Relaxed structures: F-43m InSb(110) on F-43m ScAuSn(110)

1 cell of InSb(110) on 1 of ScAuSn(110), with [1-10] along [1-10]; the film is strained by −1.2% and −1.2% in the plane and +0.9% along its normal. The learned potential PET-MAD placed the film on the substrate, for up to three pairs of terminations. DFT then relaxed up to 6 Å on each side of the interface, with the rest of the substrate held and the rest of the film rigid, and the same atoms of each slab alone.

The interface (10 Au, 10 In, 10 Sb, 10 Sc and 10 Sn atoms), relaxed in r2SCAN+rVV10:
50
Lattice="4.5607 0 0 0 6.4499 0 0 0 57.6" pbc="T T F"
Sn 2.275 0.13 6.654
Au 4.56 4.958 6.934
Sc 2.279 3.28 6.985
Sc 0.002 0.005 9.15
Au 2.281 1.576 9.177
Sn 4.559 3.204 9.161
Sn 2.28 0 11.448
Sc 2.28 3.225 11.448
Au 0 4.837 11.448
Sc 0 0 13.729
Au 2.28 1.613 13.729
Sn 0 3.225 13.729
Sn 2.28 0 16.009
Sc 2.28 3.225 16.009
Au 0 4.837 16.009
Sc 0 0 18.29
Au 2.28 1.613 18.29
Sn 0 3.225 18.29
Sn 2.28 0 20.57
Sc 2.28 3.225 20.57
Au 0 4.837 20.57
Sc 0 0 22.85
Au 2.28 1.613 22.85
Sn 0 3.225 22.85
Sc 2.279 3.221 25.134
Au 4.56 4.837 25.128
Sn 2.279 6.423 25.101
Au 2.278 1.599 27.33
Sn 4.559 3.162 27.372
Sc 4.559 6.434 27.401
Sb 2.272 0.034 29.631
In 4.55 4.629 29.792
In 2.268 1.517 32.023
Sb 4.549 3.158 32.13
In 4.548 4.808 34.405
Sb 2.266 6.444 34.406
In 2.268 1.583 36.735
Sb 4.547 3.219 36.735
In 4.548 4.808 39.064
Sb 2.266 6.444 39.064
In 2.268 1.583 41.393
Sb 4.547 3.219 41.393
In 4.548 4.808 43.722
Sb 2.266 6.444 43.723
In 2.268 1.583 46.052
Sb 4.547 3.219 46.052
Sb 2.271 6.396 48.342
In 4.553 4.747 48.447
In 2.263 2.062 50.151
Sb 4.544 3.438 50.982

The strained slab of F-43m InSb(110) alone (10 In and 10 Sb atoms), relaxed in r2SCAN+rVV10:
20
Lattice="4.5607 0 0 0 6.4499 0 0 0 34.56" pbc="T T F"
Sb 2.259 0.2 6.507
In 4.539 5.264 7.345
In 2.261 1.492 9.043
Sb 4.542 3.15 9.167
In 4.541 4.795 11.456
Sb 2.259 6.43 11.456
In 2.26 1.57 13.785
Sb 4.54 3.205 13.785
In 4.541 4.795 16.114
Sb 2.259 6.43 16.114
In 2.26 1.57 18.443
Sb 4.54 3.205 18.444
In 4.541 4.795 20.773
Sb 2.259 6.43 20.773
In 2.26 1.57 23.102
Sb 4.54 3.205 23.102
Sb 2.263 6.383 25.392
In 4.546 4.734 25.497
In 2.256 2.048 27.201
Sb 4.536 3.425 28.032
